Relaxed structures from a DFT study of these cases:
- tetrakis(dimethylamido)hafnium adsorbed on a full inhibitor layer of butylphosphonic acid (bound by BuPO3H2 + OH* → PC4H10O3* + H2O; 0.7 per nm²) on methylated amorphous SiO2 (a model of SiOCH), with 2.8 Si-CH3 and 1.4 OH per nm²
- the reaction [C4H9O3P]H* + Hf(NMe2)4 → [C4H9O3P]Hf(NMe2)3* + HNMe2 (Hf(NMe2)4 = tetrakis(dimethylamido)hafnium) at a full inhibitor layer of butylphosphonic acid (bound by BuPO3H2 + OH* → PC4H10O3* + H2O; 0.7 per nm²) on methylated amorphous SiO2 (a model of SiOCH), with 2.8 Si-CH3 and 1.4 OH per nm²
- the reaction O-H* + Hf(NMe2)4 → O-Hf(NMe2)3* + HNMe2 (Hf(NMe2)4 = tetrakis(dimethylamido)hafnium) at a full inhibitor layer of butylphosphonic acid (bound by BuPO3H2 + OH* → PC4H10O3* + H2O; 0.7 per nm²) on methylated amorphous SiO2 (a model of SiOCH), with 2.8 Si-CH3 and 1.4 OH per nm²

They can include metastable forms and reference structures, such as a clean host or a free molecule. Learned potentials proposed many of the starting structures, and made any amorphous part.

A slab (C16H53HfN4O58PSi29), relaxed in r2SCAN+rVV10 with the first 34 atoms held:
162
Lattice="12.0481 0 0 -0.1842 12.0409 0 0 0 30" pbc="T T F"
H 6.495 8.504 6
H 1.397 2.37 6.221
H 5.891 4.253 6.189
H 11.44 11.547 6.236
O 0.269 11.591 6.618
O 0.771 2.226 6.933
O 8.161 3.645 7.092
H 10.633 4.226 7.212
Si 6.606 3.958 7.436
Si 6.571 8.685 7.449
Si 0.771 0.764 7.654
O 7.192 10.182 7.744
H 2.94 4.14 7.884
Si 9.444 3.98 8.027
O 5.941 2.668 8.148
O 7.549 7.546 8.092
O 5.076 8.57 8.086
O 2.237 0.405 8.21
O 6.488 5.182 8.481
O 9.145 0.083 8.704
O 11.695 0.874 8.784
O 9.067 5.368 8.81
O 3.884 10.753 8.875
O 9.703 2.679 8.951
Si 7.654 6.183 8.968
Si 7.948 10.878 9.001
Si 3.326 0.06 9.346
Si 10.2 1.178 9.301
Si 4.285 9.267 9.312
O 8.806 9.659 9.647
O 2.968 8.441 9.835
O 6.863 11.426 10.101
O 5.329 9.28 10.562
O 2.308 11.819 10.685
Si 3.017 4.299 9.328
O 3.02 5.894 9.461
O 4.472 1.163 9.659
Si 5.363 2.514 9.666
O 4.383 3.745 9.99
O 1.802 3.601 10.145
O 7.308 6.456 10.516
Si 2.848 7.021 10.574
O 6.533 2.623 10.803
O 10.316 1.09 10.904
Si 9.192 9.494 11.225
O 1.398 6.785 11.266
O 11.718 3.259 11.513
O 4.129 7.029 11.582
O 10.652 10.051 11.553
Si 1.289 3.305 11.654
O 9.019 7.972 11.716
Si 7.077 11.478 11.714
Si 10.456 2.344 11.917
O 9.027 3.165 11.866
Si 7.682 7.089 11.946
Si 4.974 8.392 11.914
Si 7.57 2.414 12.032
Si 1.989 0.279 12.132
O 7.937 0.85 12.062
O 8.133 10.338 12.101
O 1.959 1.919 12.199
O 0.297 11.835 12.348
O 6.411 7.947 12.514
O 1.655 4.567 12.638
Si 1.12 6.116 12.722
O 5.83 11.319 12.73
O 4.015 9.245 12.88
Si 11.415 10.632 12.862
O 8.02 5.964 13.03
O 2.716 11.566 13.237
O 11.645 6.136 13.299
O 10.751 1.863 13.416
O 0.23 9.364 13.369
O 7.042 2.765 13.526
O 1.88 7.145 13.731
H 9.191 3.873 13.757
O 10.374 11.302 13.932
Si 3.341 10.253 13.962
Si 1.115 8.46 14.381
Si 5.921 11.279 14.393
Si 10.309 0.769 14.524
O 9.112 4.256 14.641
Si 8.481 5.762 14.576
H 7.011 9.135 14.59
H 4.035 2.867 14.7
H 8.225 10.403 14.725
O 8.75 1.047 14.831
O 6.207 0.746 14.946
Si 7.353 1.891 14.907
H 1.532 2.65 14.878
Si 11.296 6.422 14.9
O 2.328 9.386 14.878
H 2.402 1.129 14.958
O 9.707 6.768 14.994
C 7.211 10.126 15.002
O 4.496 10.751 14.955
H 6.168 5.572 15.337
O 0.056 7.777 15.412
C 2.211 2.056 15.5
H 2.957 4.876 15.617
C 3.544 2.785 15.676
H 11.308 4.098 15.74
H 0.872 4.823 15.709
C 7.061 6.084 15.699
H 6.848 7.156 15.71
O 11.123 1.08 15.879
C 11.868 5.013 15.928
O 0.594 11.256 15.911
H 7.133 10.07 16.09
H 4.195 2.151 16.287
C 3.429 4.168 16.303
H 10.756 9.621 16.298
C 7.21 2.805 16.493
H 6.351 3.473 16.5
H 4.408 4.581 16.56
P 0.297 0.382 16.704
H 8.109 3.369 16.728
H 7.253 5.767 16.724
H 2.922 7.622 16.714
H 9.376 10.632 16.748
C 1.527 1.7 16.818
H 11.8 5.278 16.984
H 9.275 8.875 16.957
C 9.944 9.737 17.013
H 2.841 4.142 17.224
H 7.051 2.056 17.273
H 1.051 2.563 17.293
H 2.555 10.061 17.263
H 2.268 1.317 17.531
H 2.064 6.411 17.677
C 2.577 7.374 17.726
H 9.708 5.234 17.851
H 9.201 6.92 17.963
O 11.835 0.139 18.107
N 1.693 8.394 18.244
C 2.289 9.723 18.269
H 11.054 10.845 18.309
H 3.47 7.255 18.356
N 10.497 9.902 18.374
C 9.684 6.11 18.516
H 1.576 10.463 18.66
N 11.013 6.493 18.937
H 3.183 9.744 18.91
Hf 11.894 8.312 18.981
H 8.81 11 19.013
H 11.818 4.533 19.063
C 9.416 10.152 19.346
H 9.044 5.85 19.374
H 8.765 9.277 19.439
C 11.688 5.437 19.673
H 0.638 5.762 19.992
H 9.845 10.386 20.319
H 11.129 5.151 20.575
H 1.942 9.597 20.948
N 0.043 8.699 20.953
H 10.236 7.782 21.358
C 1.165 9.295 21.65
C 11.067 8.262 21.884
H 0.855 10.184 22.216
H 1.609 8.589 22.366
H 10.658 9.108 22.456
H 11.463 7.539 22.61

A slab (C16H53HfN4O58PSi29), relaxed in r2SCAN+rVV10 with the first 34 atoms held:
162
Lattice="12.0481 0 0 -0.1842 12.0409 0 0 0 30" pbc="T T F"
H 6.495 8.504 6
H 1.397 2.37 6.221
H 5.891 4.253 6.189
H 11.44 11.547 6.236
O 0.269 11.591 6.618
O 0.771 2.226 6.933
O 8.161 3.645 7.092
H 10.633 4.226 7.212
Si 6.606 3.958 7.436
Si 6.571 8.685 7.449
Si 0.771 0.764 7.654
O 7.192 10.182 7.744
H 2.94 4.14 7.884
Si 9.444 3.98 8.027
O 5.941 2.668 8.148
O 7.549 7.546 8.092
O 5.076 8.57 8.086
O 2.237 0.405 8.21
O 6.488 5.182 8.481
O 9.145 0.083 8.704
O 11.695 0.874 8.784
O 9.067 5.368 8.81
O 3.884 10.753 8.875
O 9.703 2.679 8.951
Si 7.654 6.183 8.968
Si 7.948 10.878 9.001
Si 3.326 0.06 9.346
Si 10.2 1.178 9.301
Si 4.285 9.267 9.312
O 8.806 9.659 9.647
O 2.968 8.441 9.835
O 6.863 11.426 10.101
O 5.329 9.28 10.562
O 2.308 11.819 10.685
Si 3.004 4.296 9.335
O 2.981 5.889 9.486
O 4.475 1.166 9.662
Si 5.363 2.519 9.668
O 4.378 3.749 9.988
O 1.798 3.585 10.16
O 7.301 6.472 10.509
Si 2.845 7.029 10.594
O 6.54 2.65 10.801
O 10.314 1.072 10.906
Si 9.214 9.488 11.212
O 1.41 6.81 11.326
O 10.697 10.017 11.48
O 11.732 3.224 11.566
O 4.142 7.031 11.581
Si 1.304 3.297 11.677
O 9.026 7.973 11.716
Si 7.091 11.466 11.715
Si 10.471 2.302 11.944
O 9.055 3.143 11.887
Si 7.685 7.093 11.941
Si 4.982 8.398 11.921
Si 7.576 2.426 12.03
Si 2.015 0.287 12.14
O 7.911 0.858 12.059
O 8.192 10.367 12.094
O 1.991 1.926 12.235
O 0.31 11.849 12.295
O 6.424 7.961 12.518
O 1.658 4.569 12.651
Si 1.139 6.116 12.775
Si 11.472 10.605 12.773
O 5.869 11.256 12.75
O 4.01 9.23 12.895
O 8.022 5.937 12.991
O 0.35 9.362 13.232
O 2.787 11.582 13.203
O 10.756 1.777 13.442
O 11.676 6.143 13.382
O 7.067 2.793 13.529
H 9.274 3.889 13.71
O 1.91 7.13 13.797
O 10.389 11.196 13.863
Si 3.36 10.272 13.963
Si 1.154 8.489 14.335
Si 5.945 11.268 14.415
Si 10.245 0.638 14.466
Si 8.507 5.75 14.533
H 2.865 3.595 14.632
O 9.244 4.29 14.589
H 8.24 10.33 14.705
O 8.707 0.966 14.77
O 6.164 0.77 14.895
Si 7.345 1.873 14.884
Si 11.26 6.559 14.941
O 9.662 6.845 14.933
H 6.962 9.134 14.873
O 2.325 9.43 14.89
H 4.521 3.143 15.002
O 4.517 10.736 14.967
C 7.241 10.166 15.102
O 0.923 11.749 15.196
H 6.245 5.303 15.293
C 3.547 3.349 15.449
O 0.002 7.963 15.358
H 3.019 1.266 15.606
C 7.06 5.942 15.638
H 6.708 6.975 15.604
O 10.987 0.777 15.925
H 0.98 2.723 15.979
H 11.345 4.325 15.965
H 4.411 6.857 16.049
H 3.641 4.24 16.08
H 0.834 5.199 16.138
C 3.035 2.155 16.243
C 11.794 5.297 16.162
H 7.262 10.269 16.192
P 0.295 0.064 16.368
C 7.289 2.753 16.491
H 4.299 8.57 16.478
H 6.362 3.313 16.616
H 8.136 3.417 16.641
H 7.267 5.706 16.681
C 1.638 2.413 16.798
H 11.679 10.035 16.78
C 4.178 7.556 16.866
H 9.299 9.132 16.984
H 3.715 1.934 17.073
H 3.11 7.42 17.105
H 5.247 0.193 17.233
H 11.516 5.615 17.17
H 8.432 7.616 17.207
H 7.311 1.98 17.263
O 11.711 10.871 17.269
C 1.018 1.21 17.527
H 1.673 3.26 17.49
H 3.08 10.785 17.505
C 8.877 8.453 17.74
H 5.173 5.239 17.813
N 5.022 7.339 18.025
H 1.772 0.67 18.105
H 0.229 1.515 18.22
C 5.397 11.918 18.229
H 6.49 11.934 18.237
H 9.721 8.072 18.339
C 3.461 10.531 18.505
C 4.873 6 18.55
N 7.895 9.108 18.566
N 4.908 10.6 18.558
H 3.108 9.52 18.739
H 8.87 10.995 18.663
H 3.828 5.783 18.826
H 5.23 0.635 18.949
Hf 5.916 8.898 18.999
H 2.996 11.214 19.234
C 8.472 10.206 19.321
H 5.487 5.861 19.445
H 9.296 9.869 19.967
H 7.72 10.671 19.975
H 7.555 7.384 21.015
N 5.786 8.516 21
H 4.038 9.622 21.357
C 6.767 7.713 21.698
C 4.758 8.999 21.894
H 6.316 6.814 22.147
H 4.202 8.171 22.362
H 7.249 8.273 22.514
H 5.178 9.607 22.71

A slab (C16H53HfN4O58PSi29), relaxed in r2SCAN+rVV10 with the first 34 atoms held:
162
Lattice="12.0481 0 0 -0.1842 12.0409 0 0 0 30" pbc="T T F"
H 6.495 8.504 6
H 1.397 2.37 6.221
H 5.891 4.253 6.189
H 11.44 11.547 6.236
O 0.269 11.591 6.618
O 0.771 2.226 6.933
O 8.161 3.645 7.092
H 10.633 4.226 7.212
Si 6.606 3.958 7.436
Si 6.571 8.685 7.449
Si 0.771 0.764 7.654
O 7.192 10.182 7.744
H 2.94 4.14 7.884
Si 9.444 3.98 8.027
O 5.941 2.668 8.148
O 7.549 7.546 8.092
O 5.076 8.57 8.086
O 2.237 0.405 8.21
O 6.488 5.182 8.481
O 9.145 0.083 8.704
O 11.695 0.874 8.784
O 9.067 5.368 8.81
O 3.884 10.753 8.875
O 9.703 2.679 8.951
Si 7.654 6.183 8.968
Si 7.948 10.878 9.001
Si 3.326 0.06 9.346
Si 10.2 1.178 9.301
Si 4.285 9.267 9.312
O 8.806 9.659 9.647
O 2.968 8.441 9.835
O 6.863 11.426 10.101
O 5.329 9.28 10.562
O 2.308 11.819 10.685
Si 3.004 4.296 9.335
O 2.977 5.889 9.487
O 4.475 1.166 9.662
Si 5.364 2.519 9.668
O 4.379 3.75 9.988
O 1.798 3.582 10.16
O 7.302 6.473 10.51
Si 2.845 7.03 10.594
O 6.542 2.649 10.8
O 10.315 1.073 10.906
Si 9.215 9.487 11.212
O 1.411 6.813 11.329
O 10.698 10.018 11.479
O 11.734 3.222 11.572
O 4.144 7.03 11.58
Si 1.306 3.296 11.679
O 9.028 7.972 11.718
Si 7.09 11.466 11.715
Si 10.472 2.301 11.947
O 9.056 3.142 11.887
Si 7.684 7.093 11.942
Si 4.981 8.397 11.921
Si 7.577 2.426 12.03
Si 2.016 0.287 12.141
O 7.91 0.858 12.059
O 8.192 10.366 12.095
O 1.993 1.926 12.236
O 0.31 11.85 12.297
O 6.423 7.962 12.519
O 1.662 4.57 12.65
O 5.867 11.255 12.747
Si 1.141 6.116 12.776
Si 11.473 10.605 12.773
O 4.005 9.228 12.892
O 8.018 5.937 12.994
O 0.353 9.361 13.23
O 2.786 11.581 13.204
O 10.755 1.774 13.445
O 11.678 6.141 13.381
O 7.064 2.793 13.528
H 9.273 3.89 13.712
O 1.912 7.129 13.798
O 10.39 11.193 13.864
Si 3.36 10.27 13.963
Si 1.155 8.488 14.335
Si 5.945 11.269 14.413
Si 10.243 0.635 14.468
Si 8.505 5.751 14.536
O 9.239 4.289 14.592
H 2.826 3.616 14.71
H 8.245 10.343 14.698
O 8.703 0.963 14.771
O 6.158 0.771 14.892
Si 7.342 1.873 14.882
Si 11.261 6.559 14.939
O 9.663 6.846 14.931
H 6.972 9.14 14.856
O 2.326 9.429 14.892
O 4.52 10.729 14.965
H 4.485 3.2 15.107
C 7.248 10.171 15.094
O 0.926 11.755 15.204
H 6.235 5.332 15.303
O 0.002 7.964 15.358
C 3.499 3.383 15.538
H 6.735 6.99 15.641
H 3.005 1.29 15.672
C 7.066 5.95 15.652
O 10.981 0.768 15.929
H 0.94 2.715 16.048
H 11.342 4.327 15.962
H 0.833 5.197 16.14
H 4.422 6.813 16.108
H 3.564 4.271 16.176
C 11.793 5.298 16.162
H 7.266 10.266 16.184
C 3.001 2.173 16.318
P 0.284 0.046 16.374
C 7.289 2.751 16.491
H 4.276 8.528 16.529
H 6.38 3.342 16.607
H 8.156 3.387 16.653
H 7.277 5.689 16.689
H 11.694 10.002 16.743
C 1.596 2.4 16.867
C 4.178 7.512 16.921
H 9.281 9.064 16.893
H 5.116 0.13 17.175
H 3.679 1.955 17.15
H 11.512 5.615 17.17
H 3.113 7.353 17.167
O 11.688 10.833 17.242
H 7.276 1.976 17.261
H 8.515 7.534 17.316
H 3.006 10.72 17.544
C 0.989 1.172 17.565
H 1.613 3.234 17.576
C 8.924 8.451 17.735
H 5.233 5.219 17.897
H 1.747 0.628 18.134
N 5.029 7.319 18.08
C 5.336 11.862 18.148
H 6.427 11.884 18.075
H 0.192 1.45 18.259
H 9.803 8.191 18.346
H 8.789 11.08 18.422
N 7.926 9.136 18.519
C 3.429 10.476 18.532
N 4.876 10.543 18.514
C 4.9 5.982 18.618
H 3.085 9.469 18.79
H 5.22 0.585 18.886
H 3.852 5.745 18.869
Hf 5.967 8.889 18.99
C 8.454 10.329 19.155
H 2.996 11.172 19.27
H 5.496 5.872 19.527
H 9.311 10.099 19.805
H 7.691 10.806 19.79
N 5.904 8.477 20.987
H 3.804 8.596 20.981
H 7.96 8.301 21.349
C 4.635 8.456 21.682
C 7.013 8.278 21.892
H 4.47 7.497 22.196
H 6.945 7.308 22.41
H 4.563 9.251 22.441
H 7.049 9.055 22.674

A slab (C8H29O58PSi29), relaxed in r2SCAN+rVV10 with the first 34 atoms held:
125
Lattice="12.0481 0 0 -0.1842 12.0409 0 0 0 25" pbc="T T F"
H 6.495 8.504 6
H 1.397 2.37 6.221
H 5.891 4.253 6.189
H 11.44 11.547 6.235
O 0.269 11.591 6.618
O 0.771 2.226 6.933
O 8.161 3.645 7.092
H 10.633 4.226 7.212
Si 6.606 3.958 7.436
Si 6.571 8.685 7.449
Si 0.771 0.764 7.654
O 7.192 10.182 7.744
H 2.94 4.14 7.884
Si 9.444 3.98 8.027
O 5.941 2.668 8.148
O 7.549 7.546 8.092
O 5.076 8.57 8.086
O 2.237 0.405 8.21
O 6.488 5.182 8.481
O 9.145 0.083 8.704
O 11.695 0.874 8.784
O 9.067 5.368 8.81
O 3.884 10.753 8.875
O 9.703 2.679 8.951
Si 7.654 6.183 8.968
Si 7.948 10.878 9.001
Si 3.326 0.06 9.347
Si 10.2 1.178 9.301
Si 4.285 9.267 9.312
O 8.806 9.659 9.647
O 2.968 8.441 9.835
O 6.863 11.426 10.101
O 5.329 9.28 10.562
O 2.308 11.819 10.685
Si 3.006 4.294 9.335
O 2.986 5.888 9.479
O 4.474 1.165 9.661
Si 5.363 2.518 9.667
O 4.38 3.748 9.989
O 1.801 3.585 10.162
O 7.307 6.464 10.515
Si 2.845 7.026 10.587
O 6.54 2.643 10.799
O 10.311 1.079 10.907
Si 9.212 9.486 11.212
O 1.406 6.802 11.31
O 10.694 10.017 11.483
O 11.73 3.228 11.563
O 4.14 7.028 11.577
Si 1.301 3.294 11.678
O 9.024 7.972 11.718
Si 7.091 11.468 11.714
Si 10.465 2.311 11.944
O 9.047 3.148 11.894
Si 7.681 7.094 11.946
Si 4.977 8.395 11.917
Si 7.571 2.423 12.032
Si 2.013 0.282 12.141
O 7.916 0.856 12.063
O 8.185 10.361 12.093
O 1.986 1.923 12.237
O 0.306 11.847 12.29
O 6.419 7.964 12.515
O 1.651 4.567 12.653
O 5.866 11.266 12.747
Si 1.129 6.114 12.76
Si 11.465 10.61 12.778
O 4.004 9.231 12.883
O 8.008 5.958 13.022
O 0.334 9.361 13.243
O 2.781 11.577 13.209
O 10.753 1.792 13.445
O 11.663 6.151 13.361
O 7.046 2.787 13.526
H 9.225 3.906 13.753
O 1.901 7.125 13.781
O 10.363 11.212 13.846
Si 3.362 10.264 13.963
Si 1.155 8.484 14.33
Si 5.945 11.269 14.412
Si 10.235 0.651 14.463
O 9.179 4.302 14.634
Si 8.486 5.784 14.568
H 8.256 10.367 14.677
O 8.703 0.996 14.784
H 2.746 3.593 14.825
H 7.003 9.145 14.809
O 6.161 0.763 14.913
Si 7.327 1.882 14.889
Si 11.266 6.547 14.93
O 2.337 9.408 14.888
H 4.401 3.03 14.977
O 9.672 6.849 14.958
O 4.526 10.721 14.962
C 7.263 10.172 15.072
O 0.858 11.647 15.138
H 6.216 5.425 15.401
O 0.012 7.946 15.363
H 2.856 1.168 15.488
C 3.485 3.222 15.538
C 7.064 6.042 15.702
H 6.751 7.086 15.653
H 11.38 4.275 15.837
O 10.991 0.765 15.919
H 0.855 5.157 16.082
C 11.814 5.239 16.098
C 2.986 1.96 16.228
H 7.289 10.25 16.161
H 0.953 2.658 16.261
H 3.685 4.024 16.256
P 0.056 11.974 16.326
C 7.239 2.772 16.49
H 6.335 3.376 16.564
H 11.591 9.89 16.606
H 8.107 3.397 16.677
H 7.312 5.817 16.74
H 3.736 1.595 16.94
C 1.665 2.202 16.955
H 11.517 5.488 17.12
O 11.561 10.71 17.124
H 7.185 2.003 17.265
C 1.037 0.939 17.566
H 1.816 2.936 17.753
H 1.793 0.314 18.049
H 0.285 1.186 18.32

A slab (C16H53HfN4O58PSi29), relaxed in r2SCAN+rVV10 with the first 34 atoms held:
162
Lattice="12.0481 0 0 -0.1842 12.0409 0 0 0 30" pbc="T T F"
H 6.495 8.504 6
H 1.397 2.37 6.221
H 5.891 4.253 6.189
H 11.44 11.547 6.235
O 0.269 11.591 6.618
O 0.771 2.226 6.933
O 8.161 3.645 7.092
H 10.633 4.226 7.212
Si 6.606 3.958 7.436
Si 6.571 8.685 7.449
Si 0.771 0.764 7.654
O 7.192 10.182 7.744
H 2.94 4.14 7.884
Si 9.444 3.98 8.027
O 5.941 2.668 8.148
O 7.549 7.546 8.092
O 5.076 8.57 8.086
O 2.237 0.405 8.21
O 6.488 5.182 8.481
O 9.145 0.083 8.704
O 11.695 0.874 8.784
O 9.067 5.368 8.81
O 3.884 10.753 8.875
O 9.703 2.679 8.951
Si 7.654 6.183 8.968
Si 7.948 10.878 9.001
Si 3.326 0.06 9.346
Si 10.2 1.178 9.301
Si 4.285 9.267 9.312
O 8.806 9.659 9.647
O 2.968 8.441 9.835
O 6.863 11.426 10.101
O 5.329 9.28 10.562
O 2.308 11.819 10.685
Si 3.03 4.288 9.319
O 3.079 5.887 9.427
O 4.481 1.154 9.657
Si 5.367 2.506 9.661
O 4.383 3.729 9.999
O 1.802 3.593 10.115
Si 2.882 7.007 10.537
O 7.326 6.358 10.554
O 6.552 2.626 10.769
O 10.36 1.104 10.905
O 1.419 6.75 11.193
Si 9.185 9.467 11.206
O 10.665 9.981 11.52
Si 1.343 3.289 11.643
O 11.771 3.273 11.572
O 4.14 7.031 11.573
O 9.013 7.932 11.616
O 9.067 3.198 11.726
Si 7.1 11.495 11.727
Si 10.472 2.382 11.904
Si 4.998 8.381 11.921
O 7.959 0.877 12.036
Si 7.633 2.458 11.961
Si 7.707 7.038 11.969
Si 1.97 0.269 12.128
O 8.156 10.341 12.096
O 1.988 1.898 12.175
O 0.277 11.802 12.302
O 6.439 7.935 12.493
O 1.808 4.554 12.584
Si 1.216 6.074 12.648
Si 11.401 10.602 12.811
O 5.902 11.339 12.818
O 4.077 9.196 12.969
O 11.758 6.002 13.245
O 8.109 6.1 13.222
O 2.685 11.478 13.17
O 10.68 1.878 13.424
O 7.146 2.864 13.449
O 0.187 9.353 13.426
O 1.942 7.173 13.625
H 10.137 8.324 13.816
O 10.352 11.281 13.868
H 8.573 9.088 14.017
Si 3.328 10.239 13.955
Si 1.095 8.375 14.347
Si 10.219 0.728 14.447
C 9.27 8.396 14.47
Si 5.847 11.448 14.479
H 5.679 5.258 14.641
H 3.984 5.781 14.621
Si 8.626 6.68 14.687
O 8.678 1.005 14.802
Si 7.363 2.002 14.83
O 6.113 0.965 14.921
Si 11.545 6.054 14.888
O 2.238 9.419 14.896
O 1.392 1.048 14.976
O 4.395 10.893 14.953
H 4.393 4.141 15.142
C 4.73 5.19 15.174
O 9.969 5.845 15.163
H 6.817 9.354 15.27
H 8.064 10.625 15.312
H -0.01 3.739 15.419
O 0.1 7.554 15.352
H 9.628 8.828 15.408
H 1.472 4.692 15.484
C 7.011 10.413 15.455
C 0.41 4.7 15.731
O 7.511 6.549 15.82
O 11.04 0.873 15.869
H 1.184 10.663 15.996
P 0.545 0.622 16.099
H 8.342 3.793 16.146
C 7.488 3.122 16.267
H 6.593 3.738 16.376
H 4.319 8.441 16.351
O 0.41 11.095 16.399
N 4.872 5.665 16.536
H 6.749 10.616 16.499
H 0.318 4.787 16.816
H 2.831 6.19 16.752
H 2.735 2.333 17.026
H 3.012 11.963 16.966
H 8.421 8.328 17.073
H 7.629 2.548 17.185
C 3.609 5.586 17.244
H 3.236 4.552 17.291
H 4.406 9.919 17.31
H 5.103 1.455 17.428
C 4.286 8.831 17.371
Hf 6.395 6.606 17.517
H 0.334 2.389 17.639
H 9.64 6.32 17.577
C 0.886 1.446 17.657
H 3.274 8.638 17.767
C 3.249 0.456 17.92
C 2.383 1.708 17.852
H 10.562 7.805 17.905
N 8.435 7.985 18.031
C 4.705 0.796 18.204
C 9.683 7.218 18.191
N 5.306 8.21 18.189
H 5.143 11.94 18.225
H 3.71 5.949 18.273
H 5.448 3.798 18.433
H 0.471 0.838 18.467
H 7.548 9.766 18.691
H 9.332 9.783 18.739
H 2.678 11.815 18.687
H 2.514 2.291 18.771
C 8.435 9.172 18.897
N 6.677 5.356 19.123
H 4.814 1.302 19.167
H 9.785 6.923 19.235
C 6.058 4.057 19.298
H 6.807 3.26 19.431
C 5.206 8.648 19.561
H 5.344 9.738 19.663
H 8.411 8.864 19.943
H 4.216 8.416 19.987
H 5.412 4.04 20.19
H 7.836 6.717 20.237
H 5.955 8.161 20.19
C 7.428 5.707 20.309
H 8.27 5.019 20.487
H 6.793 5.677 21.208

A slab (C14H46HfN3O58PSi29), relaxed in r2SCAN+rVV10 with the first 34 atoms held:
152
Lattice="12.0481 0 0 -0.1842 12.0409 0 0 0 30" pbc="T T F"
H 6.495 8.504 6
H 1.397 2.37 6.221
H 5.891 4.253 6.189
H 11.44 11.547 6.235
O 0.269 11.591 6.618
O 0.771 2.226 6.933
O 8.161 3.645 7.092
H 10.633 4.226 7.212
Si 6.606 3.958 7.436
Si 6.571 8.685 7.449
Si 0.771 0.764 7.654
O 7.192 10.182 7.744
H 2.94 4.14 7.884
Si 9.444 3.98 8.027
O 5.941 2.668 8.148
O 7.549 7.546 8.092
O 5.076 8.57 8.086
O 2.237 0.405 8.21
O 6.488 5.182 8.481
O 9.145 0.083 8.704
O 11.695 0.874 8.784
O 9.067 5.368 8.81
O 3.884 10.753 8.875
O 9.703 2.679 8.951
Si 7.654 6.183 8.968
Si 7.948 10.878 9.001
Si 3.326 0.06 9.346
Si 10.2 1.178 9.301
Si 4.285 9.267 9.312
O 8.806 9.659 9.647
O 2.968 8.441 9.835
O 6.863 11.426 10.101
O 5.329 9.28 10.562
O 2.308 11.819 10.685
Si 3.027 4.29 9.318
O 3.071 5.888 9.426
O 4.479 1.155 9.658
Si 5.364 2.508 9.66
O 4.381 3.733 9.998
O 1.801 3.593 10.116
O 7.328 6.365 10.55
Si 2.877 7.007 10.538
O 6.548 2.631 10.768
O 10.352 1.101 10.906
O 1.412 6.75 11.193
Si 9.193 9.475 11.205
O 10.673 9.991 11.523
Si 1.341 3.287 11.643
O 11.768 3.269 11.563
O 4.14 7.026 11.569
O 9.021 7.941 11.616
O 9.062 3.198 11.719
Si 7.096 11.493 11.727
Si 10.467 2.383 11.9
Si 5 8.376 11.918
Si 7.626 2.466 11.962
Si 7.716 7.044 11.961
Si 1.978 0.268 12.133
O 7.937 0.882 12.052
O 8.166 10.351 12.094
O 1.992 1.899 12.173
O 0.285 11.806 12.322
O 6.441 7.93 12.491
O 1.796 4.555 12.587
Si 1.201 6.075 12.65
Si 11.395 10.613 12.823
O 5.898 11.31 12.812
O 4.069 9.187 12.96
O 8.135 6.093 13.196
O 2.693 11.48 13.183
O 11.747 6.001 13.257
O 10.676 1.888 13.42
O 7.142 2.89 13.449
O 0.173 9.362 13.447
O 1.931 7.176 13.623
H 10.128 8.387 13.9
O 10.337 11.299 13.867
H 8.521 9.082 14.018
Si 3.335 10.229 13.957
Si 1.088 8.377 14.354
Si 10.21 0.747 14.45
C 9.221 8.412 14.5
Si 5.853 11.438 14.474
H 5.148 4.896 14.732
Si 8.631 6.683 14.662
O 8.675 1.047 14.815
Si 7.334 2.007 14.82
H 3.503 5.536 14.763
O 6.086 0.969 14.872
Si 11.536 6.057 14.903
O 2.244 9.411 14.897
O 1.405 1.132 14.995
O 4.413 10.858 14.96
O 9.958 5.867 15.187
H 8.101 10.657 15.233
C 4.234 4.946 15.33
H 11.961 3.735 15.42
H 3.839 3.923 15.423
O 0.106 7.548 15.363
H 6.848 9.416 15.438
H 1.425 4.633 15.51
H 9.483 8.82 15.477
C 7.06 10.485 15.471
C 0.362 4.678 15.744
O 7.462 6.486 15.74
O 11.044 0.896 15.861
H 1.217 10.712 15.96
P 0.552 0.664 16.097
H 8.134 3.872 16.185
C 7.372 3.097 16.287
H 6.402 3.578 16.434
O 0.438 11.133 16.361
H 6.892 10.814 16.503
N 4.502 5.543 16.626
H 0.253 4.762 16.828
H 4.043 8.441 16.822
H 3.228 0.031 16.973
H 2.551 6.29 16.979
H 2.68 2.426 17.107
H 7.593 2.515 17.184
Hf 6.222 6.376 17.258
H 4.797 9.948 17.331
H 5.066 1.627 17.508
C 3.324 5.671 17.459
C 0.853 1.456 17.679
H 0.273 2.382 17.679
H 2.874 4.693 17.682
C 4.553 8.929 17.657
C 3.249 0.538 17.943
C 2.337 1.759 17.904
N 5.733 8.188 18.054
H 5.346 0.059 18.267
C 4.686 0.929 18.258
H 8.899 6.243 18.336
H 3.576 6.147 18.413
H 0.446 0.815 18.466
H 3.832 9.015 18.487
H 2.695 11.861 18.684
H 2.436 2.312 18.845
H 9.028 4.553 18.835
N 7.056 5.323 18.774
H 6.776 9.848 18.851
C 8.475 5.489 19.01
C 6.428 8.843 19.139
H 4.758 1.413 19.236
H 5.413 4.179 19.389
H 6.961 3.327 19.465
H 7.301 8.264 19.451
C 6.475 4.304 19.614
H 8.686 5.811 20.041
H 5.78 8.967 20.021
H 6.569 4.553 20.682
